Relaxed structures from a DFT study of these cases:
- a 2-atom In cluster on Si(111), with one H on each top Si atom
- a single In adatom on Si(111), with one H on each top Si atom
- a 3-atom In cluster on Si(111), with one H on each top Si atom
- a 4-atom In cluster on Si(111), with one H on each top Si atom
- a 5-atom In cluster on Si(111), with one H on each top Si atom
- a 6-atom In cluster on Si(111), with one H on each top Si atom

They can include metastable forms and reference structures, such as a clean host or a free molecule. Learned potentials proposed many of the starting structures, and made any amorphous part.

A slab (H18InSi54, net moment 1 μB), relaxed in r2SCAN+rVV10 with the first 27 atoms held:
73
Lattice="11.531 0 0 -5.7655 9.9861 0 0 0 28.5" pbc="T T F"
H 1.922 1.11 2
H 5.766 1.11 2
H 9.609 1.11 2
H 0 4.438 2
H 3.844 4.438 2
H 7.687 4.438 2
H -1.922 7.767 2
H 1.922 7.767 2
H 5.766 7.767 2
Si 1.922 1.11 3.496
Si 5.766 1.11 3.496
Si 9.609 1.11 3.496
Si 0 4.438 3.496
Si 3.844 4.438 3.496
Si 7.687 4.438 3.496
Si -1.922 7.767 3.496
Si 1.922 7.767 3.496
Si 5.766 7.767 3.496
Si 0 0 4.28
Si 3.844 0 4.28
Si 7.687 0 4.28
Si -1.922 3.329 4.28
Si 1.922 3.329 4.28
Si 5.766 3.329 4.28
Si -3.844 6.657 4.28
Si 0 6.657 4.28
Si 3.844 6.657 4.28
Si 3.844 0.002 6.633
Si 7.68 0 6.633
Si 11.527 0.002 6.618
Si -1.926 3.334 6.633
Si 1.923 3.335 6.632
Si 5.764 3.33 6.634
Si -0.005 6.66 6.644
Si 3.839 6.653 6.631
Si 7.686 6.656 6.633
Si -0.003 2.219 7.4
Si 3.839 2.222 7.427
Si 7.683 2.221 7.428
Si 1.919 5.55 7.44
Si 5.76 5.55 7.427
Si -1.932 5.551 7.447
Si -3.854 8.882 7.401
Si -0.007 8.883 7.447
Si 3.842 8.879 7.401
Si -0.005 2.217 9.745
Si -3.868 8.89 9.744
Si 3.842 8.881 9.745
Si 3.832 2.224 9.782
Si 7.683 2.221 9.785
Si -1.934 5.558 9.814
Si 1.909 5.555 9.806
Si 5.755 5.555 9.782
Si -0.015 8.881 9.815
Si 1.904 1.113 10.533
Si 9.607 1.111 10.537
Si 5.753 7.78 10.533
Si 5.754 1.123 10.559
Si -0.017 4.427 10.55
Si 3.834 4.444 10.555
Si 7.669 4.44 10.559
Si -1.953 7.785 10.555
Si 1.923 7.787 10.552
H 1.885 1.104 12.029
H 9.623 1.102 12.033
H -0.028 4.211 12.048
H 5.752 7.8 12.029
H -2.17 7.909 12.047
H 2.103 7.903 12.049
H 5.749 1.137 12.056
H 3.839 4.441 12.053
H 7.655 4.438 12.056
In -0.049 6.671 12.923

A slab (H18InSi54, net moment 1 μB), relaxed in r2SCAN+rVV10 with the first 27 atoms held:
73
Lattice="11.531 0 0 -5.7655 9.9861 0 0 0 28.5" pbc="T T F"
H 1.922 1.11 2
H 5.766 1.11 2
H 9.609 1.11 2
H 0 4.438 2
H 3.844 4.438 2
H 7.687 4.438 2
H -1.922 7.767 2
H 1.922 7.767 2
H 5.766 7.767 2
Si 1.922 1.11 3.496
Si 5.766 1.11 3.496
Si 9.609 1.11 3.496
Si 0 4.438 3.496
Si 3.844 4.438 3.496
Si 7.687 4.438 3.496
Si -1.922 7.767 3.496
Si 1.922 7.767 3.496
Si 5.766 7.767 3.496
Si 0 0 4.28
Si 3.844 0 4.28
Si 7.687 0 4.28
Si -1.922 3.329 4.28
Si 1.922 3.329 4.28
Si 5.766 3.329 4.28
Si -3.844 6.657 4.28
Si 0 6.657 4.28
Si 3.844 6.657 4.28
Si 0 0 6.629
Si 3.843 0.003 6.628
Si 7.688 0.004 6.628
Si 1.924 3.327 6.628
Si 5.766 3.329 6.637
Si 9.607 3.326 6.628
Si 0.001 6.657 6.612
Si 3.847 6.657 6.628
Si 7.684 6.657 6.628
Si 0 2.22 7.41
Si 3.842 2.218 7.422
Si 7.688 2.219 7.423
Si 5.766 5.549 7.422
Si -1.917 5.551 7.379
Si 1.918 5.55 7.382
Si -3.843 8.877 7.41
Si 0 8.871 7.379
Si 3.844 8.877 7.41
Si -1.896 5.562 9.717
Si 1.9 5.561 9.721
Si 0 8.847 9.717
Si 0 2.223 9.759
Si 3.838 2.216 9.785
Si 7.692 2.217 9.788
Si 5.765 5.555 9.785
Si -3.841 8.875 9.759
Si 3.841 8.875 9.759
Si 1.914 1.105 10.525
Si 5.765 1.076 10.487
Si 9.617 1.105 10.526
Si 0 4.444 10.503
Si 3.818 4.453 10.491
Si 7.716 4.456 10.488
Si -1.917 7.764 10.503
Si 1.917 7.764 10.503
Si 5.765 7.776 10.525
H 5.763 0.901 11.991
H 1.91 1.102 12.023
H 9.624 1.101 12.024
H -0.002 4.467 12
H 3.672 4.537 11.996
H 7.868 4.545 11.992
H -1.895 7.752 11.999
H 1.896 7.755 12
H 5.766 7.781 12.023
In 5.777 3.319 12.806

A slab (H18InSi54, net moment 1 μB), relaxed in r2SCAN+rVV10 with the first 27 atoms held:
73
Lattice="11.531 0 0 -5.7655 9.9861 0 0 0 28.5" pbc="T T F"
H 1.922 1.11 2
H 5.766 1.11 2
H 9.609 1.11 2
H 0 4.438 2
H 3.844 4.438 2
H 7.687 4.438 2
H -1.922 7.767 2
H 1.922 7.767 2
H 5.766 7.767 2
Si 1.922 1.11 3.496
Si 5.766 1.11 3.496
Si 9.609 1.11 3.496
Si 0 4.438 3.496
Si 3.844 4.438 3.496
Si 7.687 4.438 3.496
Si -1.922 7.767 3.496
Si 1.922 7.767 3.496
Si 5.766 7.767 3.496
Si 0 0 4.28
Si 3.844 0 4.28
Si 7.687 0 4.28
Si -1.922 3.329 4.28
Si 1.922 3.329 4.28
Si 5.766 3.329 4.28
Si -3.844 6.657 4.28
Si 0 6.657 4.28
Si 3.844 6.657 4.28
Si 0 0 6.611
Si 7.684 -0.001 6.628
Si -1.922 3.332 6.628
Si 1.923 3.332 6.628
Si 5.766 3.329 6.629
Si -3.841 6.655 6.628
Si 0 6.657 6.636
Si 3.842 6.655 6.628
Si -1.919 9.985 6.628
Si 0 2.213 7.377
Si 3.844 2.219 7.408
Si 7.688 2.219 7.408
Si -1.922 5.547 7.42
Si 1.923 5.547 7.42
Si 5.766 5.548 7.408
Si -3.848 8.879 7.378
Si 0.001 8.877 7.419
Si 3.849 8.879 7.377
Si 0.001 2.188 9.715
Si -3.869 8.891 9.715
Si 3.872 8.892 9.715
Si 3.842 2.217 9.757
Si 7.691 2.217 9.757
Si -1.928 5.543 9.783
Si 1.93 5.543 9.784
Si 5.766 5.551 9.757
Si 0.001 8.884 9.783
Si 1.918 1.106 10.501
Si 5.766 1.119 10.523
Si 9.615 1.107 10.501
Si 0.001 4.403 10.482
Si 3.853 4.433 10.523
Si 7.68 4.433 10.523
Si -1.951 7.784 10.482
Si 1.953 7.784 10.482
Si 5.767 7.772 10.501
H 1.897 1.094 11.998
H 5.767 1.122 12.021
H 9.636 1.094 11.998
H 0.001 4.227 11.986
H 3.856 4.431 12.022
H 7.678 4.431 12.021
H 5.767 7.796 11.998
H -2.101 7.87 11.987
H 2.104 7.871 11.986
In 0.005 6.655 12.782

A slab (H18InSi54), relaxed in PBEsol with the first 27 atoms held:
73
Lattice="11.531 0 0 -5.7655 9.9861 0 0 0 28.5" pbc="T T F"
H 1.922 1.11 2
H 5.766 1.11 2
H 9.609 1.11 2
H 0 4.438 2
H 3.844 4.438 2
H 7.687 4.438 2
H -1.922 7.767 2
H 1.922 7.767 2
H 5.766 7.767 2
Si 1.922 1.11 3.496
Si 5.766 1.11 3.496
Si 9.609 1.11 3.496
Si 0 4.438 3.496
Si 3.844 4.438 3.496
Si 7.687 4.438 3.496
Si -1.922 7.767 3.496
Si 1.922 7.767 3.496
Si 5.766 7.767 3.496
Si 0 0 4.28
Si 3.844 0 4.28
Si 7.687 0 4.28
Si -1.922 3.329 4.28
Si 1.922 3.329 4.28
Si 5.766 3.329 4.28
Si -3.844 6.657 4.28
Si 0 6.657 4.28
Si 3.844 6.657 4.28
Si 0 0 6.61
Si -1.923 3.332 6.625
Si 1.923 3.332 6.625
Si 5.766 3.329 6.626
Si -3.841 6.655 6.625
Si 0 6.657 6.63
Si 3.841 6.655 6.625
Si -1.919 9.985 6.625
Si 1.918 9.985 6.625
Si 0 2.215 7.364
Si 3.844 2.219 7.398
Si 7.687 2.219 7.398
Si -1.921 5.548 7.403
Si 1.921 5.548 7.403
Si 5.765 5.548 7.398
Si -3.848 8.879 7.364
Si 0 8.876 7.403
Si 3.848 8.879 7.364
Si 0 2.169 9.699
Si 3.84 2.217 9.744
Si 7.69 2.217 9.744
Si 5.765 5.552 9.744
Si -3.887 8.902 9.699
Si 3.887 8.902 9.699
Si -1.932 5.542 9.76
Si 1.932 5.542 9.76
Si 0 8.888 9.76
Si -0.001 4.394 10.437
Si -1.959 7.789 10.438
Si 1.96 7.789 10.437
Si 1.918 1.107 10.492
Si 5.765 1.123 10.507
Si 9.613 1.107 10.492
Si 3.854 4.432 10.507
Si 7.676 4.432 10.507
Si 5.765 7.772 10.492
H 1.893 1.093 12.001
H 5.765 1.113 12.016
H 9.638 1.093 12.001
H -0.001 4.247 11.961
H 3.846 4.437 12.017
H 7.684 4.437 12.017
H 5.765 7.801 12.001
H -2.087 7.863 11.961
H 2.087 7.863 11.961
In 0.002 6.657 12.599

A slab (H18InSi54, net moment 0.4 μB), relaxed in rev-vdW-DF2 with the first 27 atoms held:
73
Lattice="11.531 0 0 -5.7655 9.9861 0 0 0 28.5" pbc="T T F"
H 1.922 1.11 2
H 5.766 1.11 2
H 9.609 1.11 2
H 0 4.438 2
H 3.844 4.438 2
H 7.687 4.438 2
H -1.922 7.767 2
H 1.922 7.767 2
H 5.766 7.767 2
Si 1.922 1.11 3.496
Si 5.766 1.11 3.496
Si 9.609 1.11 3.496
Si 0 4.438 3.496
Si 3.844 4.438 3.496
Si 7.687 4.438 3.496
Si -1.922 7.767 3.496
Si 1.922 7.767 3.496
Si 5.766 7.767 3.496
Si 0 0 4.28
Si 3.844 0 4.28
Si 7.687 0 4.28
Si -1.922 3.329 4.28
Si 1.922 3.329 4.28
Si 5.766 3.329 4.28
Si -3.844 6.657 4.28
Si 0 6.657 4.28
Si 3.844 6.657 4.28
Si 0 0 6.62
Si 7.684 -0.001 6.636
Si -1.923 3.332 6.636
Si 1.923 3.332 6.636
Si 5.766 3.329 6.637
Si -3.841 6.655 6.636
Si 0 6.657 6.644
Si 3.842 6.655 6.636
Si -1.919 9.985 6.636
Si 0 2.214 7.391
Si 3.844 2.219 7.425
Si 7.687 2.219 7.425
Si -1.923 5.547 7.434
Si 1.923 5.547 7.434
Si 5.766 5.548 7.425
Si -3.848 8.879 7.391
Si 0 8.877 7.434
Si 3.848 8.879 7.391
Si 0 2.18 9.735
Si -3.876 8.896 9.736
Si 3.877 8.896 9.736
Si 3.84 2.217 9.781
Si 7.691 2.217 9.781
Si -1.929 5.543 9.806
Si 1.929 5.544 9.806
Si 5.766 5.552 9.782
Si 0 8.885 9.806
Si 1.917 1.106 10.536
Si 9.615 1.106 10.536
Si 0 4.4 10.502
Si -1.954 7.786 10.502
Si 1.955 7.786 10.502
Si 5.766 7.773 10.536
Si 5.766 1.12 10.556
Si 3.853 4.433 10.556
Si 7.678 4.433 10.556
H 1.895 1.094 12.043
H 9.636 1.094 12.043
H 0 4.226 12.017
H 5.766 7.798 12.043
H -2.103 7.872 12.018
H 2.105 7.872 12.017
H 5.766 1.119 12.065
H 3.852 4.433 12.065
H 7.68 4.433 12.065
In 0.004 6.656 12.833

A slab (H18In2Si54, net moment 2 μB), relaxed in r2SCAN+rVV10 with the first 27 atoms held:
74
Lattice="11.531 0 0 -5.7655 9.9861 0 0 0 28.5" pbc="T T F"
H 1.922 1.11 2
H 5.766 1.11 2
H 9.609 1.11 2
H 0 4.438 2
H 3.844 4.438 2
H 7.687 4.438 2
H -1.922 7.767 2
H 1.922 7.767 2
H 5.766 7.767 2
Si 1.922 1.11 3.496
Si 5.766 1.11 3.496
Si 9.609 1.11 3.496
Si 0 4.438 3.496
Si 3.844 4.438 3.496
Si 7.687 4.438 3.496
Si -1.922 7.767 3.496
Si 1.922 7.767 3.496
Si 5.766 7.767 3.496
Si 0 0 4.28
Si 3.844 0 4.28
Si 7.687 0 4.28
Si -1.922 3.329 4.28
Si 1.922 3.329 4.28
Si 5.766 3.329 4.28
Si -3.844 6.657 4.28
Si 0 6.657 4.28
Si 3.844 6.657 4.28
Si -0.006 0.009 6.639
Si 3.844 0.004 6.635
Si 7.686 -0.001 6.634
Si -1.92 3.325 6.632
Si 1.912 3.326 6.643
Si 5.76 3.328 6.626
Si 0.002 6.656 6.635
Si 3.836 6.658 6.635
Si 7.685 6.659 6.621
Si 3.838 2.225 7.435
Si 7.68 2.224 7.415
Si -1.93 5.549 7.408
Si 1.917 5.544 7.444
Si 5.763 5.55 7.404
Si -3.849 8.878 7.411
Si -0.003 8.877 7.43
Si 3.841 8.878 7.434
Si -0.009 2.223 7.47
Si 5.772 5.539 9.743
Si 3.85 2.225 9.794
Si 7.68 2.222 9.765
Si -1.93 5.546 9.754
Si 1.918 5.545 9.807
Si -3.844 8.858 9.76
Si -0.004 8.876 9.787
Si 3.838 8.875 9.792
Si -0.003 2.216 9.854
Si 1.936 1.085 10.546
Si 7.683 4.44 10.535
Si -1.927 7.758 10.545
Si 5.764 7.75 10.53
Si 5.768 1.111 10.557
Si 9.58 1.108 10.564
Si -0.023 4.458 10.571
Si 3.859 4.452 10.552
Si 1.914 7.769 10.566
H 3.924 4.477 12.047
H 7.673 4.453 12.031
H 5.79 7.737 12.031
H -1.943 7.75 12.042
H 2.087 0.844 12.076
H 5.777 1.118 12.053
H 9.522 1.101 12.063
H -0.101 4.527 12.065
H 1.91 7.777 12.063
In 1.824 2.697 13.456
In 0.303 0.135 13.727

A slab (H18In2Si54, net moment 2 μB), relaxed in r2SCAN+rVV10 with the first 27 atoms held:
74
Lattice="11.531 0 0 -5.7655 9.9861 0 0 0 28.5" pbc="T T F"
H 1.922 1.11 2
H 5.766 1.11 2
H 9.609 1.11 2
H 0 4.438 2
H 3.844 4.438 2
H 7.687 4.438 2
H -1.922 7.767 2
H 1.922 7.767 2
H 5.766 7.767 2
Si 1.922 1.11 3.496
Si 5.766 1.11 3.496
Si 9.609 1.11 3.496
Si 0 4.438 3.496
Si 3.844 4.438 3.496
Si 7.687 4.438 3.496
Si -1.922 7.767 3.496
Si 1.922 7.767 3.496
Si 5.766 7.767 3.496
Si 0 0 4.28
Si 3.844 0 4.28
Si 7.687 0 4.28
Si -1.922 3.329 4.28
Si 1.922 3.329 4.28
Si 5.766 3.329 4.28
Si -3.844 6.657 4.28
Si 0 6.657 4.28
Si 3.844 6.657 4.28
Si 0.004 0.015 6.625
Si 7.679 0.013 6.623
Si -1.924 3.339 6.631
Si 1.922 3.344 6.633
Si 5.762 3.348 6.631
Si 0.005 6.657 6.64
Si 3.846 6.657 6.644
Si 7.671 6.656 6.642
Si -1.926 9.984 6.616
Si -0.001 2.232 7.422
Si 3.843 2.216 7.381
Si 7.679 2.232 7.413
Si -1.93 5.559 7.425
Si -3.847 8.882 7.415
Si -0.007 8.883 7.409
Si 3.84 8.893 7.387
Si 1.927 5.557 7.47
Si 5.754 5.552 7.489
Si 3.839 2.228 9.711
Si 3.835 8.939 9.725
Si -0.003 2.245 9.775
Si 7.673 2.249 9.762
Si -1.935 5.571 9.778
Si -3.839 8.911 9.767
Si -0.027 8.909 9.757
Si 1.912 5.568 9.854
Si 5.747 5.583 9.898
Si 1.925 1.145 10.533
Si 5.748 1.141 10.524
Si 9.595 1.153 10.538
Si 1.923 7.84 10.499
Si 5.739 7.855 10.53
Si 3.826 4.401 10.574
Si -0.031 4.454 10.569
Si 7.694 4.452 10.573
Si -1.933 7.787 10.551
H 9.588 1.125 12.033
H 1.953 1.162 12.029
H 5.726 1.151 12.019
H 3.794 4.161 12.049
H -1.924 7.802 12.046
H 1.895 8.041 12.009
H 5.732 8.212 12.023
H -0.071 4.427 12.063
H 7.766 4.383 12.064
In 2.568 6.401 13.424
In 5.629 6.51 13.435

A slab (H18In2Si54, net moment 2 μB), relaxed in r2SCAN+rVV10 with the first 27 atoms held:
74
Lattice="11.531 0 0 -5.7655 9.9861 0 0 0 28.5" pbc="T T F"
H 1.922 1.11 2
H 5.766 1.11 2
H 9.609 1.11 2
H 0 4.438 2
H 3.844 4.438 2
H 7.687 4.438 2
H -1.922 7.767 2
H 1.922 7.767 2
H 5.766 7.767 2
Si 1.922 1.11 3.496
Si 5.766 1.11 3.496
Si 9.609 1.11 3.496
Si 0 4.438 3.496
Si 3.844 4.438 3.496
Si 7.687 4.438 3.496
Si -1.922 7.767 3.496
Si 1.922 7.767 3.496
Si 5.766 7.767 3.496
Si 0 0 4.28
Si 3.844 0 4.28
Si 7.687 0 4.28
Si -1.922 3.329 4.28
Si 1.922 3.329 4.28
Si 5.766 3.329 4.28
Si -3.844 6.657 4.28
Si 0 6.657 4.28
Si 3.844 6.657 4.28
Si 3.845 0 6.628
Si 11.528 0 6.619
Si 1.922 3.333 6.635
Si 5.762 3.325 6.628
Si 9.608 3.326 6.629
Si 0.005 6.654 6.634
Si 3.838 6.653 6.627
Si 7.686 6.653 6.618
Si 1.918 9.983 6.628
Si 0.001 2.218 7.411
Si 3.841 2.217 7.421
Si 7.685 2.216 7.413
Si -1.923 5.547 7.405
Si 1.922 5.546 7.445
Si 5.765 5.547 7.399
Si -3.848 8.872 7.382
Si -0.002 8.872 7.42
Si 3.844 8.874 7.399
Si 5.763 5.546 9.743
Si -3.858 8.866 9.717
Si 3.844 8.872 9.743
Si -0.006 2.199 9.762
Si 3.838 2.212 9.774
Si 7.681 2.213 9.765
Si -1.942 5.549 9.753
Si 1.919 5.542 9.817
Si -0.006 8.87 9.773
Si 1.917 1.082 10.507
Si 5.761 1.103 10.531
Si 9.6 1.097 10.523
Si -0.026 4.424 10.5
Si 3.858 4.433 10.534
Si 7.675 4.433 10.521
Si -1.946 7.77 10.503
Si 1.928 7.776 10.531
Si 5.763 7.762 10.505
H 1.898 1.031 12.004
H 5.764 1.103 12.028
H 9.604 1.086 12.019
H -0.24 4.332 12.039
H 3.916 4.444 12.031
H 7.672 4.444 12.017
H -1.994 7.77 12.001
H 1.961 7.816 12.03
H 5.776 7.769 12.001
In 1.446 3.578 13.537
In -0.019 6.183 13.569

A slab (H18In2Si54, net moment 2 μB), relaxed in r2SCAN+rVV10 with the first 27 atoms held:
74
Lattice="11.531 0 0 -5.7655 9.9861 0 0 0 28.5" pbc="T T F"
H 1.922 1.11 2
H 5.766 1.11 2
H 9.609 1.11 2
H 0 4.438 2
H 3.844 4.438 2
H 7.687 4.438 2
H -1.922 7.767 2
H 1.922 7.767 2
H 5.766 7.767 2
Si 1.922 1.11 3.496
Si 5.766 1.11 3.496
Si 9.609 1.11 3.496
Si 0 4.438 3.496
Si 3.844 4.438 3.496
Si 7.687 4.438 3.496
Si -1.922 7.767 3.496
Si 1.922 7.767 3.496
Si 5.766 7.767 3.496
Si 0 0 4.28
Si 3.844 0 4.28
Si 7.687 0 4.28
Si -1.922 3.329 4.28
Si 1.922 3.329 4.28
Si 5.766 3.329 4.28
Si -3.844 6.657 4.28
Si 0 6.657 4.28
Si 3.844 6.657 4.28
Si -0.001 0.006 6.634
Si 3.849 0.002 6.63
Si -1.916 3.324 6.629
Si 1.918 3.324 6.638
Si 5.765 3.326 6.623
Si -3.84 6.654 6.617
Si 0.006 6.654 6.63
Si 3.841 6.655 6.63
Si 1.925 9.984 6.629
Si 0 2.218 7.45
Si 3.845 2.219 7.421
Si 7.688 2.219 7.402
Si -1.922 5.545 7.396
Si 1.924 5.542 7.427
Si 5.77 5.546 7.388
Si -3.842 8.874 7.391
Si 0.004 8.873 7.415
Si 3.846 8.874 7.417
Si 7.689 2.218 9.749
Si -1.92 5.541 9.74
Si 5.778 5.538 9.728
Si -3.834 8.851 9.734
Si 0.004 2.212 9.827
Si 3.861 2.22 9.779
Si 1.928 5.539 9.785
Si 0.007 8.87 9.768
Si 3.848 8.869 9.769
Si 1.944 1.079 10.501
Si 5.78 1.102 10.531
Si 9.594 1.101 10.533
Si -0.008 4.449 10.542
Si 3.868 4.444 10.525
Si 7.693 4.436 10.509
Si 5.777 7.749 10.499
Si -1.915 7.753 10.516
Si 1.928 7.761 10.535
H 2.075 0.83 12.031
H 5.791 1.106 12.027
H 9.547 1.091 12.033
H 7.687 4.444 12.005
H -0.073 4.509 12.037
H 3.939 4.472 12.019
H -1.933 7.748 12.013
H 5.811 7.741 12.002
H 1.929 7.77 12.031
In 1.867 2.654 13.418
In 0.299 0.115 13.712

A slab (H18In2Si54), relaxed in r2SCAN+rVV10 with the first 27 atoms held:
74
Lattice="11.531 0 0 -5.7655 9.9861 0 0 0 28.5" pbc="T T F"
H 1.922 1.11 2
H 5.766 1.11 2
H 9.609 1.11 2
H 0 4.438 2
H 3.844 4.438 2
H 7.687 4.438 2
H -1.922 7.767 2
H 1.922 7.767 2
H 5.766 7.767 2
Si 1.922 1.11 3.496
Si 5.766 1.11 3.496
Si 9.609 1.11 3.496
Si 0 4.438 3.496
Si 3.844 4.438 3.496
Si 7.687 4.438 3.496
Si -1.922 7.767 3.496
Si 1.922 7.767 3.496
Si 5.766 7.767 3.496
Si 0 0 4.28
Si 3.844 0 4.28
Si 7.687 0 4.28
Si -1.922 3.329 4.28
Si 1.922 3.329 4.28
Si 5.766 3.329 4.28
Si -3.844 6.657 4.28
Si 0 6.657 4.28
Si 3.844 6.657 4.28
Si 3.85 0.002 6.626
Si 1.918 3.337 6.63
Si 5.764 3.328 6.627
Si 9.607 3.329 6.63
Si -3.842 6.654 6.629
Si 0.005 6.661 6.631
Si 3.84 6.654 6.63
Si 1.922 9.983 6.629
Si 5.762 9.983 6.628
Si -0.002 2.216 7.408
Si 3.837 2.222 7.404
Si 7.685 2.217 7.412
Si -1.918 5.55 7.415
Si 5.765 5.546 7.41
Si 1.921 5.553 7.434
Si -3.84 8.879 7.397
Si 0.002 8.878 7.422
Si 3.842 8.871 7.417
Si -3.845 8.884 9.743
Si 0.002 2.215 9.76
Si 3.84 2.226 9.751
Si 7.673 2.219 9.764
Si -1.915 5.545 9.77
Si 5.766 5.54 9.759
Si 1.928 5.59 9.79
Si 3.806 8.839 9.773
Si 0.049 8.866 9.776
Si 1.925 1.11 10.517
Si 5.751 1.108 10.521
Si 9.599 1.094 10.491
Si 0.013 4.436 10.52
Si 3.838 4.442 10.525
Si 7.69 4.439 10.526
Si -1.913 7.781 10.488
Si 5.772 7.764 10.502
Si 1.916 7.761 10.708
H 1.924 1.1 12.013
H 5.732 1.148 12.014
H 9.586 1.094 12.005
H -0.011 4.403 12.017
H 3.856 4.431 12.022
H 7.686 4.438 12.022
H -1.935 7.788 11.996
H 5.824 7.75 11.998
In 3.159 8.794 13.225
In 0.476 7.441 13.259
H 1.201 9.338 13.294

A slab (H18In2Si54, net moment 0.5 μB), relaxed in PBEsol with the first 27 atoms held:
74
Lattice="11.531 0 0 -5.7655 9.9861 0 0 0 28.5" pbc="T T F"
H 1.922 1.11 2
H 5.766 1.11 2
H 9.609 1.11 2
H 0 4.438 2
H 3.844 4.438 2
H 7.687 4.438 2
H -1.922 7.767 2
H 1.922 7.767 2
H 5.766 7.767 2
Si 1.922 1.11 3.496
Si 5.766 1.11 3.496
Si 9.609 1.11 3.496
Si 0 4.438 3.496
Si 3.844 4.438 3.496
Si 7.687 4.438 3.496
Si -1.922 7.767 3.496
Si 1.922 7.767 3.496
Si 5.766 7.767 3.496
Si 0 0 4.28
Si 3.844 0 4.28
Si 7.687 0 4.28
Si -1.922 3.329 4.28
Si 1.922 3.329 4.28
Si 5.766 3.329 4.28
Si -3.844 6.657 4.28
Si 0 6.657 4.28
Si 3.844 6.657 4.28
Si -0.007 0.016 6.64
Si 3.841 0.005 6.625
Si -1.9 3.309 6.638
Si 1.917 3.328 6.643
Si 5.763 3.332 6.608
Si 7.682 6.65 6.6
Si 0.006 6.653 6.626
Si 3.841 6.654 6.62
Si 1.92 9.978 6.625
Si 3.849 2.228 7.391
Si 7.683 2.22 7.366
Si -1.929 5.543 7.353
Si 1.928 5.549 7.418
Si 5.768 5.547 7.358
Si -3.849 8.868 7.355
Si -0.006 8.873 7.398
Si 3.842 8.87 7.403
Si 0.017 2.216 7.513
Si 3.87 2.242 9.738
Si 7.637 2.242 9.699
Si 5.74 5.537 9.69
Si -1.984 5.552 9.681
Si -3.865 8.814 9.683
Si -0.018 8.87 9.743
Si 1.915 5.553 9.777
Si 3.818 8.847 9.753
Si -0.018 2.2 9.957
Si 1.998 1.034 10.421
Si 5.76 1.104 10.494
Si 9.515 1.09 10.469
Si 3.841 4.443 10.525
Si 7.65 4.446 10.475
Si -0.054 4.508 10.484
Si 5.754 7.739 10.483
Si -1.941 7.751 10.477
Si 1.897 7.766 10.515
H 2.168 0.81 11.939
H 5.775 1.124 12.003
H 9.312 1.054 11.988
H 7.663 4.449 11.983
H 3.999 4.496 12.023
H -0.225 4.686 11.99
H -1.974 7.734 11.986
H 5.811 7.693 11.994
H 1.905 7.776 12.025
In 1.447 3.066 12.626
In -0.177 0.43 12.95

A slab (H18In2Si54, net moment 2 μB), relaxed in rev-vdW-DF2 with the first 27 atoms held:
74
Lattice="11.531 0 0 -5.7655 9.9861 0 0 0 28.5" pbc="T T F"
H 1.922 1.11 2
H 5.766 1.11 2
H 9.609 1.11 2
H 0 4.438 2
H 3.844 4.438 2
H 7.687 4.438 2
H -1.922 7.767 2
H 1.922 7.767 2
H 5.766 7.767 2
Si 1.922 1.11 3.496
Si 5.766 1.11 3.496
Si 9.609 1.11 3.496
Si 0 4.438 3.496
Si 3.844 4.438 3.496
Si 7.687 4.438 3.496
Si -1.922 7.767 3.496
Si 1.922 7.767 3.496
Si 5.766 7.767 3.496
Si 0 0 4.28
Si 3.844 0 4.28
Si 7.687 0 4.28
Si -1.922 3.329 4.28
Si 1.922 3.329 4.28
Si 5.766 3.329 4.28
Si -3.844 6.657 4.28
Si 0 6.657 4.28
Si 3.844 6.657 4.28
Si -0.001 0.005 6.64
Si 3.851 0.002 6.637
Si -1.916 3.323 6.635
Si 1.919 3.322 6.645
Si 5.766 3.327 6.632
Si -3.84 6.651 6.625
Si 0.006 6.653 6.638
Si 3.842 6.653 6.637
Si 1.925 9.984 6.637
Si 3.846 2.219 7.44
Si 7.688 2.219 7.421
Si -1.921 5.543 7.414
Si 1.925 5.54 7.442
Si 5.771 5.546 7.412
Si -3.84 8.872 7.401
Si 0.004 8.873 7.431
Si 3.847 8.873 7.429
Si 0 2.216 7.46
Si -3.83 8.848 9.747
Si 0.005 2.209 9.837
Si 3.86 2.215 9.806
Si 7.689 2.217 9.777
Si -1.918 5.538 9.766
Si 1.928 5.537 9.805
Si 5.777 5.537 9.763
Si 0.009 8.868 9.791
Si 3.848 8.868 9.785
Si 1.94 1.074 10.525
Si 7.695 4.434 10.546
Si -1.914 7.752 10.546
Si 5.779 7.755 10.528
Si 5.781 1.099 10.565
Si 9.598 1.099 10.559
Si -0.005 4.441 10.571
Si 3.864 4.44 10.559
Si 1.93 7.758 10.564
H 5.814 7.774 12.045
H 2.013 0.806 12.065
H 5.794 1.102 12.072
H 9.579 1.077 12.073
H 7.691 4.442 12.054
H -0.055 4.484 12.079
H 3.916 4.459 12.066
H -1.936 7.75 12.054
H 1.935 7.766 12.072
In 1.896 2.617 13.513
In 0.217 0.031 13.849
